Relaxed surfaces of Zn3Al2S6 (C2)

Miller indices refer to the conventional cell with roughly a = 11.9 Å, b = 5.3 Å, c = 7.5 Å, beta = 108.4°. A slab's termination, or an adsorbate's site, needn't be the most stable one. Unless it was free, the lattice is the bulk crystal's, which may come from another functional.

A (20-1) slab (4 Al, 12 S and 6 Zn atoms), relaxed in r2SCAN:
22
Lattice="5.2948 0 0 2.6474 7.8506 0 0 0 24.6789" pbc="T T F"
Zn 2.663 2.603 8.077
S 6.493 4.134 8.244
S 4.096 1.043 8.274
S 3.963 6.529 8.307
Al 2.662 5.324 9.633
Al 5.308 7.666 9.623
Zn 5.279 2.624 9.664
S 3.924 3.969 10.933
S 1.399 1.235 10.974
S 6.561 6.44 11.036
Zn 2.667 2.679 12.337
Zn 2.667 7.733 12.341
S 6.562 3.971 13.643
S 4.046 1.326 13.705
S 3.924 6.442 13.745
Al 2.662 5.088 15.047
Zn 5.278 7.787 15.014
Al 5.308 2.745 15.057
S 1.449 1.518 16.405
S 3.963 3.882 16.372
S 6.492 6.278 16.434
Zn 2.663 7.808 16.602

A (20-1) slab (4 Al, 12 S and 6 Zn atoms), relaxed in r2SCAN with the first 11 atoms held:
22
Lattice="5.2948 0 0 2.6474 7.8506 0 0 0 23.4037" pbc="T T F"
Al 2.683 0.033 9.708
Al 5.33 2.612 9.663
Zn 2.541 5.248 9.686
S 1.284 1.27 11
S 3.999 3.901 11.031
S 6.631 6.661 11.044
Zn 2.665 2.513 12.401
Zn 5.312 5.338 12.36
S 3.984 1.19 13.718
S 1.352 3.949 13.73
S 3.931 6.58 13.762
Zn 5.89 5.647 7.242
Zn 7.414 7.4 7.214
S 1.359 3.771 8.289
S 3.929 1.398 8.364
S 4.019 6.579 8.359
Zn 5.244 2.559 15.06
Al 2.557 5.28 15.117
Al 5.407 7.826 15.103
S 1.862 1.846 16.402
S 3.359 3.386 16.407
S 6.619 6.54 16.451

A (10-2) slab (12 Al, 36 S and 18 Zn atoms), relaxed in r2SCAN:
66
Lattice="5.2948 0 0 0 22.5977 0 0 0 23.4771" pbc="T T F"
S 3.403 11.214 6.247
S 3.922 18.818 6.772
S 3.977 3.774 6.906
S 3.991 22.535 6.873
S 4.02 14.795 7.003
S 4.071 7.548 7.102
Zn 2.966 1.871 7.44
Zn 2.85 9.482 7.449
Al 2.91 12.97 7.378
Al 3.015 20.609 7.418
Zn 2.914 5.657 7.62
Zn 5.186 18.489 8.611
S 1.311 16.715 8.726
Al 0.008 14.891 8.787
Zn 5.207 3.773 8.865
S 1.255 12.961 8.912
S 1.294 20.574 8.851
Zn 5.237 22.497 8.893
S 1.299 1.827 8.99
Al 5.29 7.498 8.996
S 1.228 5.624 9.092
S 1.269 9.36 9.108
S 3.982 14.861 10.721
Zn 2.503 16.74 10.692
S 3.976 18.662 10.695
S 3.897 3.601 10.833
S 3.898 7.379 10.809
S 3.959 11.068 10.79
Zn 2.611 12.938 10.808
Zn 2.633 20.577 10.832
S 3.932 22.485 10.797
Al 2.651 1.711 10.876
Al 2.643 9.278 10.914
S 1.25 1.662 12.644
Al 0.003 3.552 12.602
Zn 5.28 7.285 12.645
Al 5.291 18.583 12.563
S 1.285 5.376 12.68
Zn 5.259 14.923 12.669
S 1.311 16.793 12.688
S 1.251 20.482 12.668
S 1.329 9.199 12.783
Zn 5.15 11.121 12.785
S 1.335 13 12.756
S 3.916 18.501 14.37
S 3.875 22.237 14.385
S 3.946 3.437 14.488
Al 2.642 20.363 14.481
Zn 2.559 1.49 14.612
Zn 2.59 5.364 14.584
S 3.942 7.287 14.626
S 3.903 14.9 14.565
Al 2.655 12.97 14.69
S 3.958 11.146 14.751
Zn 2.538 9.372 14.866
Zn 0.267 22.204 15.857
Zn 0.318 3.392 16.037
Zn 0.203 18.379 16.028
Al 0.368 7.252 16.059
Al 0.263 14.891 16.099
S 1.423 20.313 16.375
S 1.373 13.066 16.474
S 1.33 1.489 16.571
S 1.343 5.326 16.605
S 1.275 9.043 16.706
S 0.755 16.647 17.23

A (100) slab (8 Al, 24 S and 12 Zn atoms), relaxed in r2SCAN:
44
Lattice="7.4934 0 0 0 10.5896 0 0 0 25.2339" pbc="T T F"
S 1.804 7.701 6.528
S 1.784 1.47 6.691
Zn 1.842 9.898 6.701
Al 1.946 2.413 8.665
S 3.749 3.841 8.715
Al 1.947 7.913 8.699
S 0.149 3.937 8.77
S 0.088 9.334 8.942
S 3.796 9.269 8.857
Zn 5.697 2.853 9.152
Zn 5.681 8.171 9.266
S 1.95 6.587 10.555
S 1.937 1.35 10.706
Zn 3.731 5.085 10.68
Al 0.195 5.184 10.674
S 5.741 6.437 10.715
S 5.737 1.246 10.777
Zn 3.751 10.497 10.804
Al 0.163 10.565 10.824
S 0.267 3.947 12.538
Zn 5.786 2.77 12.617
Zn 5.786 7.936 12.617
S 0.246 9.176 12.56
S 3.812 3.947 12.696
S 3.833 9.176 12.674
Zn 0.328 10.497 14.43
Al 3.916 10.565 14.41
S 5.835 1.246 14.457
S 2.143 1.35 14.528
S 5.832 6.437 14.519
Zn 0.348 5.085 14.554
Al 3.885 5.184 14.56
S 2.13 6.587 14.679
Zn 5.892 8.171 15.968
Zn 5.876 2.853 16.082
S 3.991 9.334 16.292
S 0.284 9.269 16.377
S 0.331 3.841 16.519
S 3.93 3.937 16.464
Al 2.132 7.913 16.535
Al 2.134 2.413 16.569
S 2.296 1.47 18.543
Zn 2.237 9.898 18.533
S 2.275 7.701 18.706

A (21-1) slab (12 Al, 36 S and 18 Zn atoms), relaxed in r2SCAN with the first 22 atoms held:
66
Lattice="9.1753 0 0 0.2672 12.9295 0 0 0 23.4994" pbc="T T F"
Zn 9.11 3.116 10.747
S 3.706 1.011 10.818
Zn 6.031 1.104 10.821
S 6.815 3.25 10.839
Zn 3.155 5.225 10.85
S 0.802 5.348 10.844
S 3.943 7.454 10.841
Al 6.245 7.475 10.832
S 7.087 9.54 10.824
S 0.961 11.738 10.771
Al 3.229 11.798 10.864
Zn 6.183 10.633 12.636
S 0.749 2.042 12.73
Al 3.052 2.063 12.721
S 3.894 4.128 12.713
S 6.943 6.326 12.66
S 0.779 8.528 12.707
Zn 3.105 8.621 12.709
S 3.888 10.768 12.728
Zn 9.404 12.743 12.738
S 7.051 12.866 12.733
Al 9.211 6.386 12.752
S 4.008 0.798 6.203
S 3.93 7.447 6.873
S 7.118 9.688 6.888
S 6.81 3.297 7.018
S 0.824 5.343 6.977
S 0.944 11.866 7.087
Zn 5.83 1.215 7.304
Zn 3.27 12.187 7.322
Zn 9.007 3.375 7.516
Al 2.963 5.658 7.482
Al 9.115 9.903 7.569
Zn 3.236 8.501 8.743
Zn 6.381 10.524 8.849
S 0.914 2.028 8.939
S 3.845 4.15 8.88
Al 6.14 4.281 8.944
S 6.86 6.431 8.914
Zn 9.173 6.493 8.864
Al 9.151 0.009 8.968
S 0.926 8.591 9.009
S 4.018 10.758 8.972
S 7.133 12.853 8.975
S 3.722 0.862 14.542
Zn 2.944 5.262 14.544
Al 5.984 0.964 14.634
S 6.801 3.056 14.561
S 0.67 5.376 14.64
S 3.903 7.488 14.612
S 7.041 9.553 14.598
S 1.012 11.634 14.588
Zn 9.154 3.196 14.723
Zn 6.305 7.312 14.705
Al 9.352 9.537 14.667
Zn 8.893 0.093 16.022
Al 5.842 4.473 15.979
Zn 2.774 2.262 16.07
Al 3.026 8.853 16.199
Zn 6.004 10.778 16.228
S 0.897 8.617 16.54
S 6.917 12.868 16.515
S 0.629 2.056 16.644
S 3.729 4.245 16.569
S 6.858 6.226 16.598
S 4.192 10.247 17.333
